Relaxed structures from a DFT study of trimethyl(pyrrolidino)silane adsorbed on bare θ-TaN(0001), ending in Ta

They can include metastable forms and reference structures, such as a clean host or a free molecule. Learned potentials proposed many of the starting structures, and made any amorphous part.

A slab (C7H17N37SiTa48), relaxed in r2SCAN+rVV10 with the first 36 atoms held:
110
Lattice="10.1499 0 0 -5.0749 8.79 0 0 0 33" pbc="T T F"
Ta 0 0 5
Ta 5.075 0 5
Ta 2.537 1.465 5
Ta 7.612 1.465 5
Ta 0 2.93 5
Ta 5.075 2.93 5
Ta -2.537 4.395 5
Ta 2.537 4.395 5
Ta 0 5.86 5
Ta 5.075 5.86 5
Ta -2.537 7.325 5
Ta 2.537 7.325 5
N 3.383 0 6.44
N 8.458 0 6.44
N 0.846 1.465 6.44
N 5.921 1.465 6.44
N -1.692 2.93 6.44
N 3.383 2.93 6.44
N 0.846 4.395 6.44
N 5.921 4.395 6.44
N -1.692 5.86 6.44
N 3.383 5.86 6.44
N -4.229 7.325 6.44
N 0.846 7.325 6.44
Ta 0 0 7.88
Ta 5.075 0 7.88
Ta 2.537 1.465 7.88
Ta 7.612 1.465 7.88
Ta 0 2.93 7.88
Ta 5.075 2.93 7.88
Ta -2.537 4.395 7.88
Ta 2.537 4.395 7.88
Ta 0 5.86 7.88
Ta 5.075 5.86 7.88
Ta -2.537 7.325 7.88
Ta 2.537 7.325 7.88
N 3.382 0 9.331
N 8.458 -0.001 9.319
N 0.851 1.464 9.322
N 5.918 1.462 9.323
N -1.692 2.929 9.319
N 3.38 2.925 9.324
N 0.845 4.394 9.317
N 5.919 4.394 9.318
N -1.694 5.863 9.321
N 3.382 5.859 9.32
N -4.226 7.324 9.32
N 0.844 7.328 9.323
Ta 0.003 0.001 10.762
Ta 5.068 0 10.786
Ta 2.538 1.463 10.789
Ta 7.613 1.467 10.763
Ta 0.004 2.931 10.764
Ta 5.072 2.924 10.766
Ta -2.54 4.398 10.76
Ta 2.535 4.39 10.764
Ta 0 5.865 10.763
Ta 5.077 5.857 10.762
Ta -2.537 7.326 10.78
Ta 2.538 7.323 10.764
N 8.458 -0.001 12.168
N 0.848 1.472 12.183
N 5.927 1.466 12.184
N -1.69 2.935 12.167
N 3.375 2.93 12.19
N 0.839 4.399 12.169
N 5.916 4.388 12.169
N -1.695 5.853 12.178
N 3.385 5.851 12.169
N 0.854 7.321 12.184
N 5.916 7.318 12.173
N -1.698 8.788 12.235
Ta 0.013 0.001 13.609
Ta 7.607 1.45 13.637
Ta -0.024 2.932 13.64
Ta 5.069 2.965 13.626
Ta 2.526 4.433 13.637
Ta 7.612 4.356 13.624
Ta -0.008 5.829 13.623
Ta 5.045 5.866 13.631
Ta 2.528 7.34 13.643
Ta -2.538 7.278 13.706
Ta 0.037 8.788 13.683
Ta 2.532 1.509 13.767
C 6.917 0.006 15.337
H -3.261 6.402 15.489
H 5.866 0.026 15.715
H 7.401 0.892 15.816
H 2.313 7.911 15.829
Si -1.708 8.633 15.857
N 2.397 1.378 16.089
H 0.038 3.103 16.071
H 0.362 0.708 16.17
H 2.029 4.265 16.178
C -2.842 7.13 16.262
H 3.958 2.807 16.387
C 1.077 1.299 16.756
H -3.726 7.466 16.805
C 3.046 2.463 16.878
C 0.649 2.753 16.927
H -2.244 6.471 16.894
C 1.971 3.536 17.004
H -0.061 7.628 17.424
C -0.644 8.551 17.433
H 5.113 0.602 17.556
H 1.195 0.821 17.741
H 0.008 2.886 17.801
H 3.3 2.076 17.874
H 2.082 4.108 17.927
H -1.315 8.519 18.298

A slab (C7H17N37SiTa48), relaxed in r2SCAN+rVV10 with the first 36 atoms held:
110
Lattice="10.1499 0 0 -5.0749 8.79 0 0 0 33" pbc="T T F"
Ta 0 0 5
Ta 5.075 0 5
Ta 2.537 1.465 5
Ta 7.612 1.465 5
Ta 0 2.93 5
Ta 5.075 2.93 5
Ta -2.537 4.395 5
Ta 2.537 4.395 5
Ta 0 5.86 5
Ta 5.075 5.86 5
Ta -2.537 7.325 5
Ta 2.537 7.325 5
N 3.383 0 6.44
N 8.458 0 6.44
N 0.846 1.465 6.44
N 5.921 1.465 6.44
N -1.692 2.93 6.44
N 3.383 2.93 6.44
N 0.846 4.395 6.44
N 5.921 4.395 6.44
N -1.692 5.86 6.44
N 3.383 5.86 6.44
N -4.229 7.325 6.44
N 0.846 7.325 6.44
Ta 0 0 7.88
Ta 5.075 0 7.88
Ta 2.537 1.465 7.88
Ta 7.612 1.465 7.88
Ta 0 2.93 7.88
Ta 5.075 2.93 7.88
Ta -2.537 4.395 7.88
Ta 2.537 4.395 7.88
Ta 0 5.86 7.88
Ta 5.075 5.86 7.88
Ta -2.537 7.325 7.88
Ta 2.537 7.325 7.88
N 0.844 1.463 9.321
N 5.92 1.463 9.32
N -1.692 2.929 9.32
N 3.382 2.931 9.321
N 0.847 4.396 9.323
N 5.92 4.395 9.32
N -1.69 5.86 9.321
N 3.379 5.862 9.327
N 0.849 7.323 9.328
N 5.919 7.325 9.321
N -1.69 8.789 9.321
N 3.38 8.785 9.326
Ta 2.537 1.465 10.762
Ta 7.611 1.462 10.767
Ta 0 2.929 10.764
Ta 5.074 2.932 10.762
Ta -2.537 4.396 10.761
Ta 2.535 4.397 10.774
Ta 0.004 5.859 10.773
Ta 5.071 5.863 10.768
Ta -2.536 7.325 10.764
Ta 2.536 7.323 10.793
Ta 0.004 8.789 10.77
Ta 5.071 8.786 10.769
N 3.386 0 12.167
N 0.843 1.458 12.168
N 5.918 1.47 12.169
N 3.38 2.93 12.174
N 8.456 2.926 12.165
N 0.847 4.39 12.184
N 5.919 4.4 12.165
N -1.69 5.857 12.173
N 3.378 5.861 12.204
N -4.225 7.321 12.172
N 0.851 7.319 12.203
N 3.376 8.787 12.198
Ta 0.017 0.026 13.639
Ta 5.046 0.011 13.639
Ta 2.542 1.453 13.631
Ta 7.618 1.505 13.636
Ta -0.008 2.919 13.632
Ta 5.076 2.927 13.63
Ta 7.603 4.398 13.628
Ta 5.096 5.843 13.629
Ta -2.536 7.318 13.637
Ta 2.547 4.369 13.666
Ta -0.026 5.851 13.658
Ta 2.525 7.33 13.78
H 4.519 7.961 15.783
H 5.94 0.097 15.939
H 2.417 3.828 15.87
H -0.351 6.394 16.015
H 7.873 1.544 16.114
N 2.476 7.469 16.211
H 3.901 4.574 16.543
C 2.83 4.439 16.702
C 3.878 7.795 16.671
C 1.609 8.61 16.7
H -0.236 4.781 16.751
C 0.054 5.826 16.877
C 7.623 0.961 17.02
Si 1.895 5.995 17.1
H 4.338 6.942 17.177
H -0.374 0.866 17.426
C 8.874 0.259 17.533
H 2.707 3.757 17.553
H 1.047 8.317 17.594
H 7.187 1.67 17.725
H -0.493 6.23 17.735
H 3.684 8.782 18.587
C 2.226 6.277 18.934
H 3.291 6.284 19.175
H 1.78 7.186 19.339
H 1.782 5.435 19.475

A slab (C7H17N37SiTa48), relaxed in r2SCAN+rVV10 with the first 36 atoms held:
110
Lattice="10.1499 0 0 -5.0749 8.79 0 0 0 33" pbc="T T F"
Ta 0 0 5
Ta 5.075 0 5
Ta 2.537 1.465 5
Ta 7.612 1.465 5
Ta 0 2.93 5
Ta 5.075 2.93 5
Ta -2.537 4.395 5
Ta 2.537 4.395 5
Ta 0 5.86 5
Ta 5.075 5.86 5
Ta -2.537 7.325 5
Ta 2.537 7.325 5
N 3.383 0 6.44
N 8.458 0 6.44
N 0.846 1.465 6.44
N 5.921 1.465 6.44
N -1.692 2.93 6.44
N 3.383 2.93 6.44
N 0.846 4.395 6.44
N 5.921 4.395 6.44
N -1.692 5.86 6.44
N 3.383 5.86 6.44
N -4.229 7.325 6.44
N 0.846 7.325 6.44
Ta 0 0 7.88
Ta 5.075 0 7.88
Ta 2.537 1.465 7.88
Ta 7.612 1.465 7.88
Ta 0 2.93 7.88
Ta 5.075 2.93 7.88
Ta -2.537 4.395 7.88
Ta 2.537 4.395 7.88
Ta 0 5.86 7.88
Ta 5.075 5.86 7.88
Ta -2.537 7.325 7.88
Ta 2.537 7.325 7.88
N 8.457 0.001 9.319
N 0.844 1.467 9.321
N 5.921 1.465 9.32
N -1.692 2.933 9.327
N 3.383 2.93 9.319
N 0.841 4.394 9.324
N 5.925 4.394 9.324
N -1.692 5.855 9.328
N 3.383 5.858 9.319
N -4.228 7.323 9.32
N 0.843 7.322 9.32
N -1.693 8.788 9.319
Ta -0.001 0.002 10.762
Ta 2.536 1.467 10.761
Ta 7.613 1.469 10.769
Ta -0.003 2.934 10.778
Ta 5.079 2.931 10.765
Ta -2.534 4.394 10.793
Ta 2.534 4.395 10.764
Ta -0.004 5.855 10.777
Ta 5.079 5.859 10.765
Ta -2.536 7.32 10.769
Ta 2.536 7.323 10.76
Ta -0.002 8.788 10.762
N 3.377 0 12.163
N 0.846 1.463 12.179
N 5.918 1.461 12.167
N -1.689 2.934 12.209
N 3.386 2.93 12.164
N 0.842 4.394 12.194
N 5.925 4.393 12.196
N -1.689 5.853 12.209
N 3.386 5.856 12.163
N 0.846 7.325 12.177
N 5.918 7.325 12.166
N 3.377 8.787 12.163
Ta 5.078 0.011 13.627
Ta 2.544 1.449 13.624
Ta 7.606 1.437 13.634
Ta 5.05 2.922 13.634
Ta 2.559 4.393 13.625
Ta 5.049 5.865 13.636
Ta 2.544 7.336 13.622
Ta -2.548 7.35 13.635
Ta 5.08 8.774 13.629
Ta 0.018 2.912 13.693
Ta 0.016 5.878 13.69
Ta 7.596 4.395 13.777
H 0.493 2.154 15.523
H 0.461 6.644 15.53
H 4.895 3.2 16.063
H 4.872 5.505 16.087
H 7.123 2.298 16.179
N -2.495 4.378 16.159
H -3.067 6.446 16.214
C 0.153 2.773 16.417
C 0.114 6.031 16.424
Si -0.748 4.393 16.645
C 6.966 3.197 16.785
C 6.944 5.535 16.806
H 1.107 2.924 16.935
C 5.498 3.585 16.907
C 5.482 5.118 16.923
H -0.416 2.026 16.982
H 1.061 5.914 16.963
H -0.486 6.77 16.967
H 7.38 3.016 17.782
H 5.052 3.142 17.799
H 5.032 5.534 17.825
H -2.795 5.705 17.806
C -0.734 4.387 18.561
H 0.32 4.369 18.856
H -1.197 3.513 19.021
H -1.166 5.278 19.02

A slab (C7H17N37SiTa48), relaxed in r2SCAN+rVV10 with the first 36 atoms held:
110
Lattice="10.1499 0 0 -5.0749 8.79 0 0 0 33" pbc="T T F"
Ta 0 0 5
Ta 5.075 0 5
Ta 2.537 1.465 5
Ta 7.612 1.465 5
Ta 0 2.93 5
Ta 5.075 2.93 5
Ta -2.537 4.395 5
Ta 2.537 4.395 5
Ta 0 5.86 5
Ta 5.075 5.86 5
Ta -2.537 7.325 5
Ta 2.537 7.325 5
N 3.383 0 6.44
N 8.458 0 6.44
N 0.846 1.465 6.44
N 5.921 1.465 6.44
N -1.692 2.93 6.44
N 3.383 2.93 6.44
N 0.846 4.395 6.44
N 5.921 4.395 6.44
N -1.692 5.86 6.44
N 3.383 5.86 6.44
N -4.229 7.325 6.44
N 0.846 7.325 6.44
Ta 0 0 7.88
Ta 5.075 0 7.88
Ta 2.537 1.465 7.88
Ta 7.612 1.465 7.88
Ta 0 2.93 7.88
Ta 5.075 2.93 7.88
Ta -2.537 4.395 7.88
Ta 2.537 4.395 7.88
Ta 0 5.86 7.88
Ta 5.075 5.86 7.88
Ta -2.537 7.325 7.88
Ta 2.537 7.325 7.88
N 8.456 0.002 9.32
N 0.843 1.468 9.321
N 5.923 1.465 9.321
N -1.693 2.932 9.331
N 3.383 2.93 9.319
N 0.842 4.392 9.322
N 5.926 4.394 9.326
N -1.694 5.854 9.326
N 3.383 5.859 9.32
N -4.229 7.323 9.319
N 0.845 7.324 9.319
N -1.693 8.788 9.32
Ta -0.002 0.004 10.761
Ta 5.076 -0.001 10.762
Ta 2.537 1.467 10.762
Ta 7.613 1.467 10.777
Ta -0.004 2.931 10.78
Ta 5.08 2.931 10.767
Ta -2.536 4.393 10.796
Ta 2.536 4.393 10.763
Ta -0.004 5.855 10.768
Ta 5.079 5.859 10.765
Ta -2.539 7.321 10.766
Ta 2.536 7.325 10.761
N 0.846 1.469 12.18
N 5.922 1.461 12.177
N -1.693 2.93 12.223
N 3.387 2.928 12.165
N 0.846 4.39 12.183
N 5.927 4.396 12.198
N -1.699 5.856 12.198
N 3.383 5.857 12.161
N 0.842 7.32 12.164
N 5.916 7.327 12.162
N -1.693 8.786 12.161
N 3.378 8.789 12.175
Ta 2.553 1.448 13.63
Ta 5.046 2.924 13.626
Ta 2.559 4.409 13.634
Ta 0.019 5.889 13.623
Ta 5.049 5.87 13.639
Ta -2.54 7.349 13.641
Ta 2.544 7.31 13.627
Ta -0.023 8.784 13.631
Ta 5.084 8.767 13.612
Ta 7.592 1.446 13.676
Ta 0.035 2.924 13.699
Ta 7.595 4.396 13.784
H 7.851 0.759 15.717
H 0.248 3.836 15.73
H 0.248 2.001 15.777
H 5.205 6.221 16.04
H -2.951 7.357 16.019
H 5.508 3.852 16.298
N 7.579 4.401 16.302
H -1.048 5.91 16.3
C 0.016 2.932 16.356
H 6.395 1.518 16.483
C 7.472 1.383 16.577
C 6.198 4.459 16.89
C -1.924 5.624 16.889
C 5.818 5.934 16.917
C -3.003 6.697 16.907
Si 8.415 2.939 16.959
H 0.787 2.967 17.13
H 7.641 0.666 17.391
H 5.194 6.165 17.782
H -2.88 7.366 17.76
H 6.214 4.07 17.917
H -1.604 5.421 17.918
C -1.661 3.012 18.842
H -1.143 2.099 19.153
H -1.086 3.85 19.238
H 7.513 3.004 19.331

A slab (C7H17N37SiTa48), relaxed in r2SCAN+rVV10 with the first 36 atoms held:
110
Lattice="10.1499 0 0 -5.0749 8.79 0 0 0 33" pbc="T T F"
Ta 0 0 5
Ta 5.075 0 5
Ta 2.537 1.465 5
Ta 7.612 1.465 5
Ta 0 2.93 5
Ta 5.075 2.93 5
Ta -2.537 4.395 5
Ta 2.537 4.395 5
Ta 0 5.86 5
Ta 5.075 5.86 5
Ta -2.537 7.325 5
Ta 2.537 7.325 5
N 3.383 0 6.44
N 8.458 0 6.44
N 0.846 1.465 6.44
N 5.921 1.465 6.44
N -1.692 2.93 6.44
N 3.383 2.93 6.44
N 0.846 4.395 6.44
N 5.921 4.395 6.44
N -1.692 5.86 6.44
N 3.383 5.86 6.44
N -4.229 7.325 6.44
N 0.846 7.325 6.44
Ta 0 0 7.88
Ta 5.075 0 7.88
Ta 2.537 1.465 7.88
Ta 7.612 1.465 7.88
Ta 0 2.93 7.88
Ta 5.075 2.93 7.88
Ta -2.537 4.395 7.88
Ta 2.537 4.395 7.88
Ta 0 5.86 7.88
Ta 5.075 5.86 7.88
Ta -2.537 7.325 7.88
Ta 2.537 7.325 7.88
N 8.459 -0.001 9.328
N 0.843 1.46 9.324
N 5.924 1.463 9.319
N 3.381 2.93 9.321
N 8.458 2.927 9.322
N 0.847 4.394 9.318
N 5.919 4.396 9.321
N -1.692 5.859 9.322
N 3.384 5.861 9.324
N 0.848 7.323 9.319
N 5.917 7.327 9.324
N -1.695 8.788 9.32
Ta 10.147 -0.001 10.788
Ta 2.535 1.462 10.765
Ta 7.617 1.461 10.773
Ta 0 2.925 10.765
Ta 5.078 2.93 10.759
Ta 2.536 4.396 10.765
Ta 7.609 4.393 10.764
Ta 0.003 5.858 10.763
Ta 5.071 5.865 10.775
Ta -2.543 7.325 10.767
Ta 2.538 7.327 10.775
Ta 0.001 8.787 10.757
N 8.472 0.02 12.218
N 5.925 1.448 12.164
N 0.85 1.455 12.191
N -1.689 2.938 12.176
N 3.386 2.928 12.175
N 0.847 4.391 12.172
N 5.914 4.396 12.185
N -1.696 5.857 12.17
N 3.382 5.858 12.195
N 0.824 7.32 12.167
N 5.918 7.327 12.205
N -1.692 8.785 12.171
Ta 2.559 1.449 13.642
Ta 5.08 2.872 13.604
Ta 0.035 2.972 13.624
Ta -2.509 4.406 13.632
Ta -0.032 5.861 13.638
Ta -2.546 7.301 13.641
Ta -0.031 8.786 13.621
Ta 7.589 1.496 13.69
Ta 2.542 4.381 13.656
Ta 5.076 5.833 13.653
Ta 2.492 7.358 13.664
Ta 0.055 0.021 13.758
H 4.329 4.23 14.616
C 3.208 5.975 15.116
H 7.163 2.586 15.44
H 2.54 5.167 15.585
Si 8.241 0.096 15.867
H 3.98 6.06 15.894
N -0.078 0.152 16.094
H 2.552 1.389 16.092
H 0.302 2.268 16.147
C 7.545 1.856 16.235
H -2.424 7.887 16.341
H 5.57 6.906 16.435
C 0.472 1.368 16.751
H 6.648 1.694 16.835
H 8.268 2.448 16.796
C -4.521 7.874 16.927
C 1.947 1.062 16.96
C -3.074 8.324 17.113
H 1.382 7.961 17.267
C 2.466 8.024 17.395
H 2.842 7.013 17.536
H -0.023 1.51 17.723
H 2.355 1.606 17.813
H 5.114 7.823 17.895
H -2.68 8.002 18.078
H 2.674 8.616 18.293

A slab (C7H17N37SiTa48), relaxed in rev-vdW-DF2 with the first 36 atoms held:
110
Lattice="10.1844 0 0 -5.0922 8.8199 0 0 0 33.1122" pbc="T T F"
Ta 0 0 5.017
Ta 5.092 0 5.017
Ta 2.546 1.47 5.017
Ta 7.638 1.47 5.017
Ta 0 2.94 5.017
Ta 5.092 2.94 5.017
Ta -2.546 4.41 5.017
Ta 2.546 4.41 5.017
Ta 0 5.88 5.017
Ta 5.092 5.88 5.017
Ta -2.546 7.35 5.017
Ta 2.546 7.35 5.017
N 3.394 0 6.462
N 8.487 0 6.462
N 0.849 1.47 6.462
N 5.941 1.47 6.462
N -1.698 2.94 6.462
N 3.395 2.94 6.462
N 0.849 4.41 6.462
N 5.941 4.41 6.462
N -1.698 5.88 6.462
N 3.394 5.88 6.462
N -4.243 7.35 6.462
N 0.849 7.35 6.462
Ta 0 0 7.907
Ta 5.092 0 7.907
Ta 2.546 1.47 7.907
Ta 7.638 1.47 7.907
Ta 0 2.94 7.907
Ta 5.092 2.94 7.907
Ta -2.546 4.41 7.907
Ta 2.546 4.41 7.907
Ta 0 5.88 7.907
Ta 5.092 5.88 7.907
Ta -2.546 7.35 7.907
Ta 2.546 7.35 7.907
N 3.396 -0.001 9.353
N 0.847 1.469 9.353
N 5.941 1.468 9.353
N -1.697 2.939 9.352
N 3.394 2.941 9.353
N 0.849 4.411 9.354
N 5.94 4.41 9.352
N -1.696 5.88 9.353
N 3.391 5.882 9.359
N 0.853 7.349 9.359
N 5.939 7.35 9.353
N 3.392 8.816 9.358
Ta 5.096 -0.001 10.806
Ta 2.546 1.47 10.8
Ta 7.637 1.467 10.804
Ta 0.001 2.94 10.801
Ta 5.091 2.942 10.8
Ta -2.545 4.411 10.798
Ta 2.545 4.412 10.809
Ta 0.004 5.88 10.807
Ta 5.089 5.883 10.805
Ta 2.546 7.349 10.828
Ta -2.545 7.35 10.801
Ta 5.089 8.817 10.806
N 3.397 0 12.209
N 0.847 1.465 12.211
N 5.939 1.473 12.211
N 3.392 2.94 12.216
N 8.487 2.938 12.209
N 0.851 4.407 12.222
N 5.939 4.413 12.208
N -1.696 5.878 12.213
N 3.389 5.883 12.245
N -4.242 7.347 12.214
N 0.858 7.346 12.243
N 3.387 8.814 12.241
Ta 0.016 0.022 13.68
Ta 5.066 0.007 13.678
Ta 2.549 1.461 13.676
Ta 7.644 1.503 13.678
Ta -0.005 2.936 13.676
Ta 5.093 2.936 13.675
Ta 2.553 4.39 13.701
Ta 7.634 4.412 13.675
Ta -0.019 5.876 13.687
Ta 5.11 5.862 13.671
Ta -2.544 7.344 13.681
Ta 2.529 7.349 13.823
H 4.555 7.957 15.829
H 6.002 0.116 16.038
H 2.357 3.881 15.976
H 7.951 1.558 16.173
H -0.358 6.394 16.191
N 2.51 7.5 16.311
H 3.892 4.58 16.614
C 3.927 7.814 16.741
C 2.818 4.456 16.816
C 1.664 8.662 16.802
C 7.718 0.978 17.096
H -0.25 4.842 17.053
C 0.059 5.898 17.092
Si 1.921 6.037 17.245
H 4.392 6.957 17.255
H -0.292 0.868 17.434
C 8.981 0.268 17.584
H 2.714 3.761 17.67
H 1.107 8.387 17.715
H 7.303 1.701 17.814
H -0.447 6.374 17.949
H 8.9 0.024 18.655
C 2.317 6.332 19.073
H 3.397 6.321 19.284
H 1.898 7.264 19.479
H 1.868 5.502 19.642

A slab (C7H17N37SiTa48), relaxed in vdW-DF2 with the first 36 atoms held:
110
Lattice="10.427 0 0 -5.2135 9.03 0 0 0 33.9009" pbc="T T F"
Ta 0 0 5.136
Ta 5.214 0 5.136
Ta 2.606 1.505 5.136
Ta 7.82 1.505 5.136
Ta 0 3.01 5.136
Ta 5.214 3.01 5.136
Ta -2.606 4.515 5.136
Ta 2.606 4.515 5.136
Ta 0 6.02 5.136
Ta 5.213 6.02 5.136
Ta -2.606 7.525 5.136
Ta 2.606 7.525 5.136
N 3.475 0 6.616
N 8.689 0 6.616
N 0.869 1.505 6.616
N 6.083 1.505 6.616
N -1.738 3.01 6.616
N 3.475 3.01 6.616
N 0.869 4.515 6.616
N 6.083 4.515 6.616
N -1.738 6.02 6.616
N 3.475 6.02 6.616
N -4.345 7.525 6.616
N 0.869 7.525 6.616
Ta 0 0 8.095
Ta 5.214 0 8.095
Ta 2.606 1.505 8.095
Ta 7.82 1.505 8.095
Ta 0 3.01 8.095
Ta 5.214 3.01 8.095
Ta -2.606 4.515 8.095
Ta 2.606 4.515 8.095
Ta 0 6.02 8.095
Ta 5.213 6.02 8.095
Ta -2.606 7.525 8.095
Ta 2.606 7.525 8.095
N 3.475 -0.001 9.577
N 8.689 -0.001 9.578
N 0.868 1.504 9.577
N 6.082 1.504 9.576
N -1.738 3.009 9.576
N 3.475 3.009 9.576
N 0.869 4.514 9.576
N 6.082 4.514 9.576
N -1.738 6.02 9.577
N 3.475 6.02 9.576
N -4.345 7.525 9.577
N 0.869 7.525 9.577
Ta 0 0 11.067
Ta 5.214 0 11.064
Ta 2.607 1.505 11.064
Ta 7.821 1.505 11.063
Ta 0 3.01 11.064
Ta 5.214 3.01 11.062
Ta -2.606 4.515 11.062
Ta 2.607 4.515 11.063
Ta 0 6.02 11.064
Ta 5.214 6.021 11.063
Ta -2.607 7.526 11.065
Ta 2.607 7.525 11.066
N 0.867 1.502 12.505
N 6.082 1.503 12.501
N 3.475 3.008 12.501
N 8.688 3.009 12.501
N 0.868 4.513 12.5
N 6.082 4.514 12.499
N -1.739 6.019 12.502
N 3.476 6.019 12.502
N 0.87 7.523 12.504
N 6.08 7.524 12.505
N -1.738 9.028 12.502
N 3.475 9.028 12.506
Ta 0.002 0.001 14.037
Ta 2.607 1.505 14.021
Ta 7.815 1.506 14.019
Ta 0 3.013 14.019
Ta 5.211 3.006 14.019
Ta 2.606 4.512 14.018
Ta 7.819 4.512 14.018
Ta -0.001 6.018 14.022
Ta 5.216 6.011 14.017
Ta -2.606 7.519 14.023
Ta 2.604 7.522 14.027
Ta -0.003 9.027 14.021
H 4.891 8.933 16.654
H 7.846 1.654 16.864
H 4.866 5.332 17.065
H 1.705 5.465 17.356
H 1.428 8.733 17.515
H -0.334 2.063 17.715
C 4.641 8.901 17.742
C 7.995 1.391 17.92
N 3.429 8.087 17.973
C 4.95 5.528 18.138
C 9.505 1.294 18.224
H 5.522 8.485 18.238
C 2.252 8.994 18.187
H 5.904 6.036 18.311
C 1.849 5.622 18.429
H 7.477 2.148 18.513
H 4.999 4.556 18.642
H 0.986 6.183 18.801
Si 3.476 6.519 18.779
H 1.838 4.641 18.916
H 1.876 8.913 19.217
H -0.741 1.38 19.3
C 3.669 6.74 20.658
H 4.603 7.257 20.9
H 2.847 7.323 21.083
H 3.685 5.773 21.171

A slab (C7H17N37SiTa48), relaxed in rev-vdW-DF2 with the first 36 atoms held:
110
Lattice="10.1844 0 0 -5.0922 8.8199 0 0 0 33.1122" pbc="T T F"
Ta 0 0 5.017
Ta 5.092 0 5.017
Ta 2.546 1.47 5.017
Ta 7.638 1.47 5.017
Ta 0 2.94 5.017
Ta 5.092 2.94 5.017
Ta -2.546 4.41 5.017
Ta 2.546 4.41 5.017
Ta 0 5.88 5.017
Ta 5.092 5.88 5.017
Ta -2.546 7.35 5.017
Ta 2.546 7.35 5.017
N 3.394 0 6.462
N 8.487 0 6.462
N 0.849 1.47 6.462
N 5.941 1.47 6.462
N -1.698 2.94 6.462
N 3.395 2.94 6.462
N 0.849 4.41 6.462
N 5.941 4.41 6.462
N -1.698 5.88 6.462
N 3.394 5.88 6.462
N -4.243 7.35 6.462
N 0.849 7.35 6.462
Ta 0 0 7.907
Ta 5.092 0 7.907
Ta 2.546 1.47 7.907
Ta 7.638 1.47 7.907
Ta 0 2.94 7.907
Ta 5.092 2.94 7.907
Ta -2.546 4.41 7.907
Ta 2.546 4.41 7.907
Ta 0 5.88 7.907
Ta 5.092 5.88 7.907
Ta -2.546 7.35 7.907
Ta 2.546 7.35 7.907
N 8.488 0 9.359
N 0.846 1.466 9.356
N 5.944 1.469 9.351
N 3.393 2.941 9.353
N 8.487 2.937 9.354
N 0.85 4.41 9.351
N 5.94 4.412 9.353
N -1.698 5.879 9.354
N 3.395 5.881 9.356
N 0.851 7.348 9.351
N 5.937 7.352 9.356
N -1.7 8.818 9.352
Ta 10.182 0 10.823
Ta 2.544 1.469 10.802
Ta 7.643 1.467 10.809
Ta 0.001 2.936 10.803
Ta 5.095 2.94 10.796
Ta 2.545 4.412 10.801
Ta 7.636 4.409 10.8
Ta 0.003 5.879 10.8
Ta 5.089 5.885 10.812
Ta -2.552 7.351 10.803
Ta 2.547 7.353 10.81
Ta 0.001 8.817 10.794
N 0.852 1.46 12.233
N 5.947 1.453 12.206
N -1.695 2.947 12.218
N 3.396 2.941 12.215
N 0.852 4.408 12.215
N 5.935 4.411 12.225
N -1.701 5.879 12.21
N 3.394 5.88 12.235
N 0.828 7.346 12.209
N 5.937 7.354 12.247
N -1.698 8.817 12.213
N 8.503 0.023 12.259
Ta 5.096 2.884 13.646
Ta 2.566 1.457 13.684
Ta 7.62 1.5 13.732
Ta 0.032 2.983 13.669
Ta -2.518 4.421 13.672
Ta 2.553 4.398 13.698
Ta -0.032 5.885 13.681
Ta 5.092 5.853 13.695
Ta -2.554 7.326 13.685
Ta 2.501 7.389 13.703
Ta -0.028 8.817 13.665
Ta 0.057 0.025 13.798
H 4.353 4.246 14.681
C 3.22 5.997 15.162
H 7.193 2.589 15.506
H 2.535 5.187 15.626
Si 8.244 0.068 15.917
H 3.975 6.088 15.965
N 10.094 0.141 16.142
H 2.539 1.408 16.139
H 0.279 2.268 16.183
C 7.553 1.839 16.296
H -2.432 7.927 16.381
H 5.601 6.919 16.469
C 0.454 1.366 16.799
H 6.639 1.672 16.885
H 8.279 2.417 16.884
C 1.934 1.07 17.015
C -4.536 7.892 16.973
C -3.089 8.359 17.163
H 1.366 7.976 17.346
C 2.459 8.032 17.466
H 2.834 7.012 17.607
H -0.05 1.514 17.776
H 2.339 1.622 17.876
H 5.131 7.828 17.949
H -2.687 8.034 18.133
H 2.682 8.63 18.366
